Relaxed structures: Fd-3m TiW(100) [bcc (100)] on P63/mmc MnBi(10-11)

3 cells of TiW(100) on 2 of MnBi(10-11), with [011] along [1-210]; the film is strained by +4.8% and −4.5% in the plane and +0.2% along its normal. The learned potential PET-MAD placed the film on the substrate, for up to three pairs of terminations. DFT then relaxed up to 6 Å on each side of the interface, with the rest of the substrate held and the rest of the film rigid, and the same atoms of each slab alone.

The interface (16 Bi, 16 Mn, 24 Ti and 24 W atoms), relaxed in r2SCAN+rVV10:
80
Lattice="4.28 0 0 0 14.1013 0 0 0 38.4" pbc="T T F"
Mn 0 6.307 7.184
Mn 2.14 13.357 7.184
Bi 2.14 1.831 8.498
Bi 0 8.881 8.498
Mn 0 3.756 8.761
Mn 2.14 10.806 8.761
Bi 2.14 5.681 9.023
Bi 0 12.732 9.023
Mn 0 1.205 10.337
Mn 2.14 8.255 10.337
Bi 0 3.779 11.651
Bi 2.14 10.83 11.651
Mn 2.14 5.705 11.914
Mn 0 12.755 11.914
Bi 2.14 0.579 12.176
Bi 0 7.63 12.176
Mn 2.14 3.153 13.49
Mn 0 10.204 13.49
Bi 2.14 5.74 14.749
Bi 0 12.806 14.743
Mn 2.14 0.601 15.076
Mn 0 7.644 15.058
Bi 0 2.513 15.382
Bi 2.14 9.547 15.38
Mn 2.139 12.14 16.535
Mn 4.279 5.111 16.576
Bi 4.279 7.626 18.013
Bi 2.139 0.489 18.072
Bi 2.139 4.54 18.344
Bi 4.279 11.614 18.27
Mn 4.279 2.506 18.409
Mn 2.139 9.582 18.498
Ti 2.139 7.161 20.053
Ti 2.139 12.05 20.103
W 4.279 0.11 20.154
Ti 2.139 2.397 20.206
W 4.279 4.909 20.247
W 4.279 9.508 20.263
Ti 2.139 9.54 21.646
Ti 2.139 0.113 21.704
W 4.279 2.491 21.696
Ti 2.139 4.838 21.689
W 4.279 7.167 21.718
W 4.279 11.887 21.702
W 2.139 11.881 23.25
Ti 4.279 0.13 23.255
W 2.139 2.484 23.264
Ti 4.279 4.824 23.263
W 2.139 7.187 23.268
Ti 4.279 9.529 23.258
W 2.139 0.127 24.902
Ti 4.279 2.479 24.88
W 2.139 4.828 24.907
Ti 4.279 7.176 24.881
W 2.139 9.527 24.897
Ti 4.279 11.877 24.868
W 4.278 0.127 26.456
Ti 2.139 2.478 26.457
W 4.278 4.827 26.456
Ti 2.139 7.178 26.457
W 4.278 9.528 26.456
Ti 2.139 11.879 26.457
W 4.278 2.478 28.031
W 4.278 7.178 28.031
W 4.278 11.879 28.031
Ti 2.136 0.129 28.073
Ti 2.136 4.829 28.073
Ti 2.136 9.53 28.073
Ti 4.277 0.128 29.649
W 2.138 2.477 29.643
Ti 4.277 4.829 29.649
W 2.138 7.178 29.643
Ti 4.277 9.529 29.649
W 2.138 11.878 29.643
W 2.136 0.128 30.977
W 2.136 4.828 30.977
W 2.136 9.528 30.977
Ti 0.004 2.483 31.234
Ti 0.004 7.184 31.234
Ti 0.004 11.884 31.234

The strained slab of Fd-3m TiW(100) [bcc (100)] alone (24 Ti and 24 W atoms), relaxed in r2SCAN+rVV10:
48
Lattice="4.28 0 0 0 14.1013 0 0 0 25.6" pbc="T T F"
Ti 2.139 2.47 7.286
Ti 2.139 7.171 7.286
Ti 2.139 11.871 7.286
W 4.279 0.119 7.536
W 4.279 4.819 7.536
W 4.279 9.52 7.536
Ti 2.139 0.119 8.806
W 4.279 2.469 8.837
Ti 2.139 4.82 8.806
W 4.279 7.17 8.837
Ti 2.139 9.52 8.806
W 4.279 11.87 8.837
Ti 4.279 0.119 10.389
W 2.139 2.469 10.4
Ti 4.279 4.819 10.389
W 2.139 7.17 10.4
Ti 4.279 9.52 10.389
W 2.139 11.87 10.4
W 2.139 0.119 12.038
Ti 4.279 2.469 12.023
W 2.139 4.819 12.038
Ti 4.279 7.169 12.023
W 2.139 9.52 12.038
Ti 4.279 11.87 12.023
W 4.279 0.118 13.583
Ti 2.139 2.469 13.584
W 4.279 4.819 13.583
Ti 2.139 7.17 13.584
W 4.279 9.519 13.583
Ti 2.139 11.87 13.584
Ti 2.136 0.12 15.201
W 4.278 2.469 15.158
Ti 2.136 4.821 15.201
W 4.278 7.169 15.158
Ti 2.136 9.521 15.201
W 4.278 11.87 15.158
Ti 4.277 0.12 16.776
W 2.138 2.469 16.771
Ti 4.277 4.82 16.776
W 2.138 7.169 16.771
Ti 4.277 9.521 16.776
W 2.138 11.87 16.771
W 2.137 0.119 18.105
W 2.137 4.819 18.105
W 2.137 9.52 18.105
Ti 0.004 2.475 18.362
Ti 0.004 7.175 18.362
Ti 0.004 11.876 18.362

The interface (16 Bi, 16 Mn, 24 Ti and 24 W atoms), relaxed in r2SCAN+rVV10:
80
Lattice="4.28 0 0 0 14.1013 0 0 0 38.4" pbc="T T F"
Bi 2.14 1.831 7.308
Bi 0 8.881 7.308
Mn 0 3.756 7.57
Mn 2.14 10.806 7.57
Bi 2.14 5.681 7.833
Bi 0 12.732 7.833
Mn 0 1.205 9.147
Mn 2.14 8.255 9.147
Bi 0 3.779 10.461
Bi 2.14 10.83 10.461
Mn 2.14 5.705 10.723
Mn 0 12.755 10.723
Bi 2.14 0.579 10.986
Bi 0 7.63 10.986
Mn 2.14 3.153 12.3
Mn 0 10.204 12.3
Bi 2.139 5.75 13.571
Bi 4.279 12.78 13.604
Mn 2.139 0.594 13.927
Mn 4.279 7.665 13.94
Bi 4.279 2.502 14.136
Bi 2.139 9.585 14.067
Mn 4.279 5.058 15.38
Mn 2.138 12.129 15.505
Bi 2.136 0.648 16.817
Bi 4.275 7.596 16.862
Mn 2.136 9.508 16.882
Mn 4.279 2.597 17.176
Bi 2.14 4.53 17.215
Bi 4.277 11.404 17.453
Mn 4.274 0.173 18.542
Mn 2.134 7.354 18.61
Ti 2.132 9.835 19.717
Ti 2.134 0.445 19.927
W 4.272 2.627 20.045
Ti 2.132 4.992 19.975
W 4.274 7.403 20.034
W 4.273 12.061 20.201
W 4.273 0.356 21.541
Ti 2.132 2.732 21.53
W 4.272 5.08 21.535
Ti 2.133 7.448 21.486
W 4.273 9.748 21.533
Ti 2.133 12.094 21.551
W 2.132 0.368 23.141
Ti 4.272 2.72 23.073
W 2.133 5.078 23.091
Ti 4.272 7.419 23.107
W 2.133 9.758 23.114
Ti 4.273 12.122 23.113
Ti 4.272 0.381 24.712
W 2.132 2.719 24.731
Ti 4.272 5.05 24.722
W 2.132 7.421 24.731
Ti 4.273 9.766 24.704
W 2.132 12.116 24.747
Ti 2.132 0.362 26.299
W 4.272 2.712 26.298
Ti 2.132 5.063 26.299
W 4.272 7.412 26.298
Ti 2.132 9.763 26.299
W 4.272 12.113 26.298
W 4.271 0.362 27.874
Ti 2.129 2.713 27.916
W 4.271 5.062 27.874
Ti 2.129 7.414 27.916
W 4.271 9.763 27.874
Ti 2.129 12.114 27.916
W 2.131 0.362 29.486
Ti 4.27 2.713 29.492
W 2.131 5.062 29.486
Ti 4.27 7.414 29.492
W 2.131 9.763 29.486
Ti 4.27 12.114 29.492
W 2.13 2.712 30.82
W 2.13 7.413 30.82
W 2.13 12.113 30.82
Ti 4.277 0.368 31.077
Ti 4.277 5.068 31.077
Ti 4.277 9.769 31.077
